Relaxed structures: amorphous SiO2/HfO2 with an oxide layer of 50% Ac and 50% Nb

Each slab has the added oxide between SiO2 below and HfO2 above. Learned potentials melted, quenched and relaxed it. DFT then relaxed only its middle, for up to 12 steps.

A slab (Ac4Hf24Nb4O112Si24), relaxed in r2SCAN:
168
Lattice="10.5 0 0 0 10.5 0 0 0 30" pbc="T T F"
O 3.78 10.468 5.276
O 1.109 0.936 5.354
O 6.567 9.819 5.534
O 9.047 0.356 5.565
O 8.426 7.992 5.693
Si 2.573 0.771 6.035
Si 8.095 9.594 6.066
Si 10.237 1.318 6.189
O 10.096 2.97 6.199
O 6.473 6.124 6.191
Si 5.128 10.182 6.2
O 3.135 2.263 6.374
O 8.878 5.301 6.438
Si 7.968 6.648 6.548
O 5.051 3.951 6.719
O 5.435 1.147 6.881
O 4.681 8.892 7.085
Si 4.541 2.48 7.17
Si 9.962 4.317 7.162
Si 5.628 5.337 7.342
O 0.673 5.413 7.441
O 2.347 10.496 7.471
O 10.433 0.871 7.744
O 8.275 9.634 7.679
O 4.578 6.407 7.95
O 2.32 7.533 7.86
O 7.896 7.128 8.117
Si 3.906 7.888 8.098
Si 0.96 6.769 8.335
O 10.276 7.886 8.323
O 6.603 4.826 8.54
Si 1.273 0.52 8.575
O 9.624 3.639 8.608
Si 8.754 8.41 8.631
O 4.354 2.448 8.776
O 1.729 1.995 9.076
O 7.106 2.575 9.206
Si 7.915 3.991 9.188
O 4.19 8.36 9.574
Si 5.588 2.561 9.887
O 1.046 6.184 9.857
O 1.482 10.036 9.911
O 8.616 8.778 10.186
Si 1.811 2.454 10.614
O 7.82 4.86 10.585
O 2.321 3.973 10.749
O 5.631 1.256 10.842
O 5.397 3.925 10.804
O 5.519 6.691 11.025
Si 4.135 7.627 11.012
Si 1.794 5.495 11.127
O 0.294 2.275 11.157
Si 6.307 5.223 11.231
Si 2.369 10.184 11.312
O 2.782 1.305 11.357
O 3.038 6.516 11.386
O 8.133 1.717 11.48
O 3.555 9.085 11.712
Si 8.296 8.806 11.788
Si 6.755 0.976 12.012
O 7.105 9.879 12.035
Si 9.514 2.209 12.134
O 7.905 7.323 12.259
O 0.95 5.332 12.477
O 9.601 9.139 12.695
O 1.485 10.124 12.67
O 9.307 3.652 12.808
O 6.56 5.212 12.859
O 9.866 1.13 13.279
O 6.242 1.578 13.403
Si 7.171 6.628 13.536
Si 0.054 10.19 13.465
Nb 0.396 4.184 14.019
O 6.074 7.581 14.148
O 1.836 3.067 14.304
Ac 3.417 0.917 14.502
O 8.263 6.019 14.591
Ac 7.442 3.405 14.767
O 0.436 10.079 15.014
O 9.809 3.064 15.156
O 2.925 9.174 15.265
O 0.428 5.334 15.497
O 5.352 10.375 15.718
O 5.566 5.366 15.878
O 5.299 2.642 16.15
Ac 5.079 7.894 16.227
Hf 9.22 6.275 16.372
O 10.465 7.879 16.358
Nb 1.423 9.025 16.452
O 2.527 0.985 16.831
Ac 1.011 3.033 16.953
O 3.078 4.292 16.981
O 8.384 4.446 16.97
Nb 5.822 0.946 17.12
Nb 4.846 4.332 17.162
O 7.657 7.332 17.183
O 2.522 7.574 17.173
O 7.578 1.522 17.254
O 1.17 9.755 18.273
O 6.359 9.991 18.328
O 4.648 6.183 18.442
O 4.653 1.622 18.541
O 9.678 6.052 18.562
O 9.668 2.297 18.71
O 6.001 3.987 18.737
Hf 2.765 0.599 18.904
Hf 8.262 4.055 18.914
O 3.811 9.265 18.882
O 9.051 9.395 18.95
Hf 2.915 7.185 19.074
Hf 8.163 7.541 19.088
Hf 8.082 0.7 19.185
O 1.902 2.476 19.192
O 1.915 5.472 19.419
O 7.524 5.632 19.921
O 7.465 2.561 19.995
O 6.51 7.836 20.093
Hf 0.194 9.384 20.226
Hf 5.482 2.335 20.333
Hf 5.547 5.817 20.258
Hf 0.281 5.974 20.305
O 1.397 7.794 20.281
Hf 5.312 9.438 20.252
Hf 0.345 2.204 20.362
O 1.454 0.417 20.516
O 6.645 0.434 20.579
O 9.82 4.112 20.639
O 9.462 0.641 20.786
O 4.116 0.696 20.784
O 4.527 4.098 20.845
O 4.168 7.435 20.783
O 9.451 7.606 20.793
O 0.176 2.348 22.446
O 0.179 5.844 22.444
O 0.178 9.346 22.446
O 5.429 2.349 22.452
O 5.428 5.85 22.452
O 5.432 9.345 22.45
O 8.149 2.349 22.64
O 2.904 2.351 22.648
O 2.902 5.852 22.646
O 8.152 5.852 22.639
O 8.153 9.349 22.64
O 2.901 9.353 22.648
Hf 4.017 0.601 22.939
Hf 9.267 0.601 22.928
Hf 4.018 4.103 22.937
Hf 9.266 4.1 22.926
Hf 4.016 7.603 22.938
Hf 9.268 7.6 22.927
Hf 1.43 2.35 24.032
Hf 6.683 2.348 24.034
Hf 1.43 5.848 24.032
Hf 6.685 5.85 24.033
Hf 1.428 9.349 24.034
Hf 6.685 9.347 24.034
O 0.137 0.6 24.401
O 5.391 0.599 24.409
O 0.136 4.101 24.4
O 5.39 4.103 24.409
O 0.136 7.6 24.401
O 5.39 7.605 24.408
O 2.577 0.601 24.463
O 7.833 0.599 24.455
O 2.578 4.101 24.46
O 7.831 4.1 24.452
O 2.576 7.601 24.461
O 7.833 7.598 24.457

A slab (Ac4Hf24Nb4O112Si24), relaxed in r2SCAN:
168
Lattice="10.5 0 0 0 10.5 0 0 0 30" pbc="T T F"
O 2.121 7.28 5.348
O 0.8 4.905 5.364
O 0.813 2.128 5.709
O 10.127 7.461 5.719
O 3.674 9.359 5.653
O 4.831 1.484 5.758
O 3.021 3.514 5.825
Si 0.868 6.426 5.932
O 6.137 9.443 5.988
Si 1.425 3.586 6.112
O 0.05 10.174 6.122
Si 4.831 10.38 6.232
Si 3.241 7.932 6.32
Si 4.372 2.923 6.513
O 5.405 4.219 6.498
O 4.287 6.705 6.504
O 6.742 6.724 6.741
Si 9.913 8.779 6.673
Si 0.687 0.964 6.859
O 8.355 8.876 6.902
Si 6.857 8.357 6.984
Si 5.452 5.758 7.111
O 2.126 0.716 7.602
O 1.055 6.288 7.55
O 1.073 3.748 7.688
O 2.691 8.242 7.837
O 4.603 10.493 7.824
O 10.264 1.556 8.083
O 4.023 2.496 8.056
O 0.096 8.623 8.135
Si 1.317 7.613 8.44
Si 3.498 0.993 8.454
O 6.269 8.581 8.47
O 5.309 5.519 8.718
Si 0.381 2.865 8.842
O 9.658 3.509 9.678
O 3.636 0.966 10.038
O 1.549 2.728 9.989
O 1.286 7.173 9.966
Si 6.32 8.995 10.026
O 6.433 0.089 10.241
Si 5.091 5.109 10.277
O 4.359 3.652 10.492
O 7.637 8.419 10.748
O 7.89 2.016 10.83
O 4.933 8.577 10.753
O 6.581 5.125 10.879
Si 4.043 2.177 11.054
Si 9.164 2.935 11.123
O 4.099 6.138 11.084
Si 6.785 1.063 11.469
Si 1.028 7.684 11.482
Si 1.417 2.774 11.631
O 10.137 8.528 11.55
Si 4.04 7.64 11.742
O 2.511 8.328 11.81
O 5.338 1.705 11.903
O 10.425 2.158 11.862
Si 8.614 8.067 11.996
O 2.794 2.024 12.111
O 8.734 4.095 12.089
Si 7.519 5.151 12.232
O 8.373 6.516 12.262
O 1.586 4.174 12.382
O 0.715 6.519 12.511
O 7.285 0.521 12.881
O 4.558 7.721 13.248
O 8.222 8.755 13.394
O 6.625 4.77 13.469
Si 1.168 5.315 13.472
Ac 4.046 10.351 13.884
O 1.47 0.125 14.224
Si 7.73 10.089 14.158
O 10.381 4.713 14.279
O 2.313 5.843 14.453
Ac 4.818 5.534 14.69
O 8.968 0.205 14.996
O 4.071 1.937 15.086
O 6.375 9.931 15.054
Nb 0.378 0.888 15.455
O 6.669 7.047 15.556
O 9.921 7.501 15.576
O 3.884 9.249 15.942
O 1.569 2.308 16.005
O 9.458 2.467 15.968
Nb 9.806 4.271 16.012
Ac 1.872 7.822 16.345
O 8.228 5.16 16.528
Nb 8.421 7.219 16.498
Nb 3.438 2.434 16.707
O 4.035 4.172 16.726
Hf 5.589 8.362 16.681
O 4.191 6.8 16.84
O 0.681 10.248 16.835
O 0.635 5.126 16.942
O 7.69 8.835 17.021
Ac 7.785 0.666 17.616
O 4.886 1.51 17.666
O 9.181 6.847 18.358
O 6.245 6.953 18.366
O 2.422 1.5 18.467
O 9.777 1.646 18.501
Hf 4.09 5.565 18.533
O 2.172 6.737 18.512
O 5.579 9.472 18.474
O 5.867 4.376 18.75
O 2.393 9.387 18.71
O 2.419 4.247 18.785
O 9.334 4.271 18.798
O 9.5 9.572 18.786
Hf 0.642 0.214 19.016
Hf 4.007 0.176 19.007
Hf 0.637 5.382 19.016
Hf 7.613 5.468 19.057
O 7.447 1.84 19.753
O 4.184 6.932 20.064
Hf 9.371 2.738 20.151
Hf 2.424 2.833 20.237
Hf 2.351 7.998 20.214
Hf 5.968 8.157 20.153
Hf 9.3 8.191 20.19
Hf 5.839 2.977 20.256
O 0.504 6.911 20.348
O 4.231 1.648 20.351
O 0.724 1.628 20.506
O 7.646 6.856 20.481
O 0.64 4.132 20.643
O 4.108 4.177 20.683
O 7.606 4.178 20.701
O 0.691 9.408 20.684
O 4.147 9.409 20.674
O 7.564 9.37 20.665
O 2.38 3.002 22.319
O 5.877 3.004 22.321
O 9.379 2.999 22.323
O 9.378 8.248 22.334
O 2.379 8.251 22.335
O 5.877 8.252 22.335
O 2.379 0.277 22.522
O 5.882 0.277 22.525
O 9.38 0.271 22.527
O 2.378 5.529 22.52
O 5.884 5.529 22.525
O 9.381 5.527 22.521
Hf 0.629 4.414 22.805
Hf 4.13 4.417 22.805
Hf 7.632 4.414 22.808
Hf 0.631 9.662 22.818
Hf 4.13 9.664 22.818
Hf 7.628 9.662 22.82
Hf 9.38 1.748 23.907
Hf 2.381 1.753 23.904
Hf 5.88 1.752 23.906
Hf 2.38 6.995 23.914
Hf 5.882 6.997 23.916
Hf 9.381 6.995 23.914
O 0.63 0.604 24.337
O 4.13 0.605 24.335
O 7.63 0.603 24.34
O 0.632 3.043 24.276
O 4.126 3.045 24.276
O 7.626 3.041 24.278
O 0.629 5.848 24.336
O 4.13 5.85 24.334
O 7.635 5.848 24.339
O 0.63 8.29 24.29
O 4.128 8.29 24.29
O 7.625 8.289 24.292

A slab (Ac4Hf24Nb4O112Si24), relaxed in r2SCAN:
168
Lattice="10.5 0 0 0 10.5 0 0 0 30" pbc="T T F"
O 8.537 1.519 5.358
O 7.627 9.33 5.394
O 7.318 6.586 5.46
O 8.149 4.062 5.633
O 9.685 7.836 5.59
O 0.241 3.421 5.7
O 1.026 5.926 5.864
Si 9.214 2.897 6.017
O 5.529 4.662 6.005
Si 8.112 7.9 6.024
Si 7.677 0.293 6.088
Si 7.079 5.138 6.194
O 2.837 4.144 6.252
Si 0.442 7.311 6.442
O 6.146 0.677 6.522
Si 1.261 4.443 6.502
O 1.574 8.473 6.708
Si 4.309 4.074 6.93
O 4.557 2.524 7.242
O 8.451 0.153 7.506
O 9.367 2.627 7.615
O 7.882 7.853 7.645
Si 5.653 1.527 7.841
O 7.405 5.312 7.786
O 10.353 6.924 7.893
O 3.285 7.091 8.006
O 0.984 4.418 8.121
Si 2.449 8.462 8.092
Si 8.473 1.536 8.375
O 7.002 2.208 8.444
O 4.376 4.827 8.365
O 3.362 9.729 8.44
Si 7.291 6.694 8.634
O 5.745 7.101 8.782
Si 4.351 6.326 8.941
O 5.171 0.719 9.143
O 1.384 8.499 9.33
Si 0.475 7.192 9.43
Si 3.822 0.089 9.736
Si 0.79 4.516 9.685
O 9.087 1.198 9.82
O 1.43 5.979 9.957
O 9.723 4.644 10.11
O 7.669 6.337 10.133
O 2.946 1.302 10.363
O 1.425 3.346 10.542
O 4.151 6.131 10.528
O 9.896 7.266 10.64
Si 9.021 5.893 10.848
O 3.995 9.525 10.927
Si 2.65 2.609 11.277
O 3.933 3.596 11.346
Si 8.945 0.954 11.405
O 8.465 9.893 11.707
Si 4.309 5.125 11.792
O 10.445 0.975 12.069
O 7.962 1.936 12.162
O 8.687 5.494 12.368
O 5.788 5.341 12.488
Si 4.4 9.515 12.486
O 5.903 10.139 12.556
O 7.188 7.888 12.746
O 2.122 2.228 12.799
Si 7.349 9.5 12.827
O 3.198 5.588 12.863
O 4.344 7.997 13.015
O 1.71 7.764 13.185
Si 0.638 1.667 13.374
Nb 7.279 6.117 13.468
Si 3.083 7.067 13.522
O 3.563 10.483 13.468
O 5.115 2.772 13.734
Ac 10.368 8.808 14.018
O 10.243 2.791 14.132
O 7.892 9.995 14.283
Ac 7.517 2.344 14.364
O 0.839 0.539 14.525
Nb 4.112 1.531 14.536
O 8.621 6.957 14.677
O 7.346 4.775 14.898
O 3.388 6.834 15.102
O 5.58 0.914 15.533
O 6.107 7.003 15.501
O 3.002 2.17 15.836
O 0.661 7.39 15.867
Si 4.604 6.722 16.145
Ac 0.722 2.536 16.43
Hf 7.918 6.136 16.39
Ac 6.548 9.486 16.493
O 4.58 5.286 16.869
O 1.916 4.779 17.042
O 9.576 5.047 16.989
O 8.958 1.348 17.116
O 8.476 7.985 17.128
O 4.485 8.051 17.109
Nb 0.776 6.234 17.191
O 7.326 5.929 18.418
O 1.985 7.124 18.405
Hf 3.645 4.556 18.481
O 2.385 2.72 18.612
O 4.913 2.939 18.749
O 5.052 10.095 18.723
O 7.721 10.091 18.687
O 7.75 3.002 18.789
O 10.238 2.994 18.815
O 2.503 10.084 18.764
O 10.221 10.071 18.836
O 10.104 6.543 18.916
Nb 8.883 1.303 18.971
Hf 3.7 8.343 19.019
Hf 9.003 8.434 19.017
Hf 3.673 1.234 19.189
Hf 8.895 4.668 19.164
O 4.453 6.404 19.187
O 2.183 4.864 20.022
Hf 6.176 6.355 20.236
O 7.429 8.11 20.221
Hf 1.138 3.029 20.292
Hf 6.3 3.028 20.296
Hf 1.129 10.038 20.323
Hf 6.353 9.979 20.291
Hf 1.136 6.609 20.361
O 7.505 1.238 20.457
O 7.504 4.759 20.631
O 2.285 8.272 20.607
O 2.282 1.279 20.672
O 10.214 1.289 20.678
O 4.983 8.359 20.707
O 4.989 1.236 20.758
O 4.99 4.617 20.763
O 10.246 4.731 20.771
O 10.237 8.296 20.759
O 0.883 2.993 22.426
O 6.131 2.998 22.405
O 0.882 6.498 22.429
O 6.129 6.502 22.408
O 0.883 10 22.427
O 6.128 10.009 22.404
O 3.602 3 22.61
O 8.856 2.995 22.613
O 3.599 6.502 22.606
O 8.856 6.499 22.616
O 3.599 10.001 22.607
O 8.855 9.998 22.611
Hf 9.974 1.247 22.908
Hf 4.719 1.251 22.888
Hf 9.971 4.747 22.911
Hf 4.717 4.752 22.889
Hf 9.972 8.249 22.91
Hf 4.716 8.253 22.887
Hf 2.138 2.997 24.008
Hf 7.379 2.996 23.994
Hf 2.138 6.499 24.009
Hf 7.379 6.5 23.995
Hf 2.138 9.999 24.009
Hf 7.379 10 23.993
O 3.287 1.248 24.426
O 8.529 1.246 24.427
O 0.843 1.251 24.385
O 6.087 1.256 24.365
O 0.841 4.748 24.385
O 8.525 4.746 24.426
O 3.285 4.751 24.423
O 6.086 4.753 24.362
O 3.286 8.249 24.425
O 8.526 8.25 24.428
O 0.842 8.251 24.386
O 6.086 8.258 24.358

A slab (Ac4Hf24Nb4O112Si24), relaxed in r2SCAN:
168
Lattice="10.5 0 0 0 10.5 0 0 0 30" pbc="T T F"
O 0.289 7.352 5.394
O 8.168 8.371 5.393
O 5.524 9.154 5.524
O 7.539 0.433 5.553
O 8.546 5.795 5.602
O 2.95 8.216 5.599
O 7.878 3.098 5.928
Si 9.219 7.242 5.927
Si 7.068 9.426 5.995
O 3.415 0.221 6.255
O 9.895 1.526 6.322
O 10.325 4.081 6.3
Si 1.636 7.568 6.321
Si 4.06 9.236 6.254
Si 8.265 1.59 6.43
O 1.94 2.366 6.448
Si 8.732 4.411 6.421
Si 0.412 2.685 6.864
O 2.099 6.208 7.094
Si 2.875 1.327 7.299
O 9.375 7.399 7.545
O 1.203 8.597 7.511
O 7.112 9.356 7.627
O 4.313 8.902 7.805
O 4.19 2.051 7.945
O 7.849 1.303 8.009
O 8.316 4.594 7.965
Si 10.303 8.498 8.308
O 9.588 9.929 8.258
O 1.874 0.763 8.489
O 0.317 2.795 8.493
O 5.764 4.244 8.494
O 3.12 4.274 8.519
Si 2.657 5.803 8.568
Si 8.041 10.284 8.594
Si 4.426 3.384 8.847
O 3.954 6.67 9.024
Si 7.213 4.537 9.103
Si 4.349 8.214 9.304
Si 1.137 1.805 9.501
O 1.4 5.915 9.627
O 7.228 5.978 9.822
O 0.02 8.135 9.852
O 7.592 3.398 10.172
O 5.709 8.032 10.223
O 7.704 10.394 10.156
O 4.699 2.835 10.314
O 2.01 2.813 10.422
O 3.318 8.931 10.363
O 0.737 0.741 10.688
Si 0.633 6.901 10.675
Si 6.332 6.694 10.95
O 10.11 3.579 11.033
Si 8.565 3.338 11.447
O 5.192 5.678 11.497
O 9.911 6.256 11.508
Si 7.518 0.505 11.673
Si 4.714 2.043 11.701
O 1.75 7.359 11.742
O 5.954 1.02 11.83
O 3.41 1.073 11.83
Si 1.802 0.8 11.948
Si 2.758 8.612 11.874
O 8.425 1.843 12.031
Nb 1.235 3.662 12.033
O 2.772 4.757 12.062
O 7.377 7.013 12.189
O 8.171 4.528 12.487
O 1.756 9.782 12.525
Si 4.317 4.849 12.607
Si 8.69 6.081 12.587
O 4.786 3.273 12.779
O 7.829 9.926 12.762
O 1.253 1.974 12.939
O 3.789 8.508 13.091
O 0.388 4.385 13.539
O 4.339 5.661 13.966
O 9.245 6.364 14.08
Ac 6.106 9.18 14.245
O 1.483 7.295 14.839
Nb 0.481 5.75 14.897
Hf 2.599 9.106 14.866
O 1.396 0.134 15.237
O 2.218 4.718 15.431
Ac 9.578 1.104 15.472
O 3.969 10.383 15.594
O 7.494 10.481 15.639
O 4.255 7.722 15.831
Nb 3.856 5.83 15.886
O 7.148 7.808 15.871
O 5.247 4.85 16.355
O 10.37 5.131 16.495
O 9.819 9.227 16.562
O 0.84 2.243 16.75
O 8.179 3.064 16.68
Hf 2.514 0.848 16.902
Ac 7.514 5.687 16.904
O 2.325 8.859 16.899
Hf 7.838 9.184 17.155
Hf 1.662 3.929 17.314
O 3.258 2.682 17.489
O 2.853 5.947 17.606
Hf 4.224 8.528 17.863
Hf 0.598 8.732 17.929
O 6.03 9.561 18.03
O 8.534 0.547 18.144
O 5.381 6.881 18.261
O 1.211 0.168 18.439
Nb 7.665 2.604 18.382
O 8.24 7.519 18.428
O 3.704 -0.001 18.472
O 0.379 6.844 18.547
O 5.963 1.736 18.833
O 6.775 4.204 18.842
O 1.974 4.223 19.284
O 2.474 8.294 19.392
O 9.135 2.611 19.517
Ac 4.304 3.283 19.748
Hf 2.083 6.208 19.656
Hf 5.778 0.012 19.835
O 9.997 9.081 19.752
Hf 9.456 0.653 19.975
Hf 9.406 7.192 20.129
O 4.932 8.685 20.129
Hf 2.423 10.207 20.116
Hf 5.757 6.889 20.191
O 4.084 5.814 20.58
O 7.589 0.296 20.704
O 4.069 0.813 20.738
O 7.63 6.326 20.716
O 0.804 0.689 20.803
O 0.483 6.08 20.809
O 2.364 2.12 22.388
O 5.86 2.116 22.387
O 9.363 2.114 22.387
O 2.356 7.368 22.382
O 5.863 7.365 22.384
O 9.365 7.365 22.384
O 2.361 4.841 22.578
O 5.863 4.84 22.578
O 9.363 4.837 22.574
O 2.363 10.093 22.579
O 5.862 10.09 22.576
O 9.363 10.089 22.575
Hf 0.613 0.71 22.869
Hf 4.113 0.71 22.87
Hf 7.613 0.707 22.869
Hf 0.611 5.959 22.866
Hf 4.112 5.957 22.866
Hf 7.614 5.956 22.867
Hf 2.362 3.374 23.971
Hf 5.862 3.372 23.97
Hf 9.362 3.373 23.969
Hf 2.361 8.622 23.967
Hf 5.862 8.622 23.966
Hf 9.363 8.621 23.967
O 0.613 2.082 24.342
O 4.113 2.083 24.343
O 7.612 2.081 24.338
O 0.612 7.331 24.34
O 4.108 7.332 24.334
O 7.614 7.331 24.337
O 0.61 4.524 24.396
O 4.112 4.524 24.396
O 7.614 4.523 24.397
O 0.611 9.773 24.396
O 4.113 9.772 24.396
O 7.611 9.772 24.395

A slab (Ac4Hf24Nb4O112Si24), relaxed in r2SCAN:
168
Lattice="10.5 0 0 0 10.5 0 0 0 30" pbc="T T F"
O 8.62 4.161 5.305
O 5.714 4.137 5.498
O 0.747 5.16 5.463
O 2.702 7.331 5.591
O 5.277 7.773 5.777
O 3.892 2.138 5.925
O 7.341 6.293 5.914
Si 7.195 4.681 5.976
Si 10.064 4.243 6.125
O 3.81 9.864 6.102
O 3.202 4.806 6.213
Si 2.022 5.938 6.18
Si 4.367 3.67 6.348
Si 3.845 8.242 6.345
O 0.061 2.708 6.474
Si 6.628 7.547 6.631
O 7.486 8.92 6.563
O 9.301 0.423 6.744
Si 3.911 0.792 6.883
Si 8.727 9.537 7.394
O 7.202 4.192 7.514
O 9.757 8.275 7.477
Si 9.943 1.676 7.598
O 9.688 4.899 7.576
O 1.394 6.51 7.563
O 2.667 0.768 7.894
O 5.21 1.019 7.879
O 4.679 3.568 7.937
O 3.847 7.892 7.949
O 6.277 7.185 8.198
Si 0.535 7.675 8.283
Si 8.517 4.153 8.433
O 8.979 2.593 8.55
O 1.433 8.998 8.527
O 0.371 0.977 8.73
O 8.257 10.079 8.845
Si 1.675 0.043 8.931
Si 5.148 2.332 8.866
Si 4.896 7.31 9.056
O 6.538 2.685 9.646
O 8.186 5.099 9.665
O 0.047 7.154 9.723
O 5.069 8.694 9.885
O 4.591 6.139 10.121
O 4.19 2.006 10.206
O 0.596 4.607 10.392
O 1.958 0.074 10.518
Si 8.385 10.078 10.471
Si 0.184 6.061 10.896
O 8.104 1.068 10.966
O 9.903 9.753 10.961
Si 7.233 2.38 11.107
O 7.28 9.127 11.206
Si 8.062 5.123 11.267
Si 5.653 8.982 11.346
Si 0.776 10.328 11.625
Si 4.605 1.431 11.743
O 8.166 3.56 11.677
Si 5.096 6.126 11.734
O 6.65 5.67 11.753
O 9.293 6.027 11.78
O 4.946 10.355 11.825
Ac 2.173 3.799 11.884
O 1.35 6.489 11.987
O 6.008 2.189 12.159
O 5.192 7.694 12.233
O 0.566 1.325 12.265
O 4.173 5.084 12.512
O 1.296 9.271 12.71
O 3.523 1.968 12.775
O 8.854 1.579 13.636
Nb 1.433 7.574 13.646
Si 10.465 1.696 13.747
O 0.489 3.257 13.965
O 3.044 7.312 14.26
O 0.325 6.263 14.516
O 0.568 0.706 14.841
Ac 4.672 3.242 14.927
O 5.777 0.917 15.184
Nb 7.711 1.366 15.157
O 0.724 8.568 15.348
O 7.126 3.239 15.363
O 7.905 9.861 15.359
Nb 0.628 4.362 15.623
O 2.449 4.707 15.592
O 7.736 7.153 15.748
O 2.919 1.096 16.016
O 9.357 5.17 16.117
O 5.462 5.306 16.073
Hf 9.872 7.218 16.211
Nb 1.618 10.239 16.162
O 8.977 1.609 16.396
Si 7.473 8.69 16.396
O 3.24 9.19 16.418
Hf 7.345 5.08 16.646
Hf 4.666 0.211 16.742
Ac 3.645 6.725 16.703
O 0.521 3.041 16.819
O 5.983 9.004 16.966
O 4.862 2.31 17.182
O 0.742 6.383 17.378
O 8.71 8.483 17.505
O 0.902 10.072 17.843
O 7.995 3.682 18.05
Hf 9.515 2.374 18.193
O 7.334 5.997 18.5
O 8.193 0.837 18.619
O 4.374 0.377 18.761
O 4.303 4.704 18.775
Hf 4.51 2.701 19.06
O 0.41 4.251 19.111
O 2.712 7.05 19.065
Hf 0.872 6.258 19.415
O 0.44 1.494 19.482
O 10.453 8.017 19.733
O 5.056 7.848 19.89
Hf 0.537 9.97 19.9
O 6.246 2.743 20.043
Hf 7.638 4.473 19.966
Ac 7.875 7.895 20.005
O 2.867 2.572 20.138
Hf 4.107 6.012 20.213
O 8.934 2.821 20.315
Hf 4.286 9.599 20.276
Hf 7.64 1.252 20.373
Hf 1.059 3.101 20.511
O 9.142 5.67 20.692
O 2.352 10.117 20.738
O 2.223 5.295 20.828
O 6.006 5.457 20.841
O 9.256 10.382 20.847
O 6.016 10.45 20.837
O 0.623 3.907 22.45
O 4.121 3.912 22.447
O 7.63 3.906 22.45
O 0.626 9.156 22.457
O 4.125 9.16 22.455
O 7.634 9.155 22.458
O 4.123 1.186 22.647
O 4.126 6.438 22.643
O 7.626 6.435 22.647
O 0.622 1.184 22.653
O 7.626 1.182 22.651
O 0.624 6.434 22.651
Hf 2.372 0.072 22.94
Hf 5.873 0.073 22.939
Hf 9.375 0.07 22.944
Hf 2.375 5.324 22.931
Hf 5.875 5.325 22.93
Hf 9.375 5.322 22.935
Hf 0.623 2.661 24.038
Hf 4.122 2.662 24.032
Hf 7.624 2.659 24.036
Hf 0.626 7.907 24.042
Hf 4.127 7.908 24.037
Hf 7.628 7.906 24.041
O 2.372 3.957 24.406
O 5.872 3.955 24.402
O 9.373 3.955 24.411
O 2.374 9.204 24.414
O 5.877 9.204 24.411
O 9.379 9.202 24.42
O 2.374 1.516 24.462
O 5.871 1.515 24.46
O 9.372 1.513 24.466
O 2.379 6.761 24.459
O 5.876 6.762 24.458
O 9.375 6.76 24.463
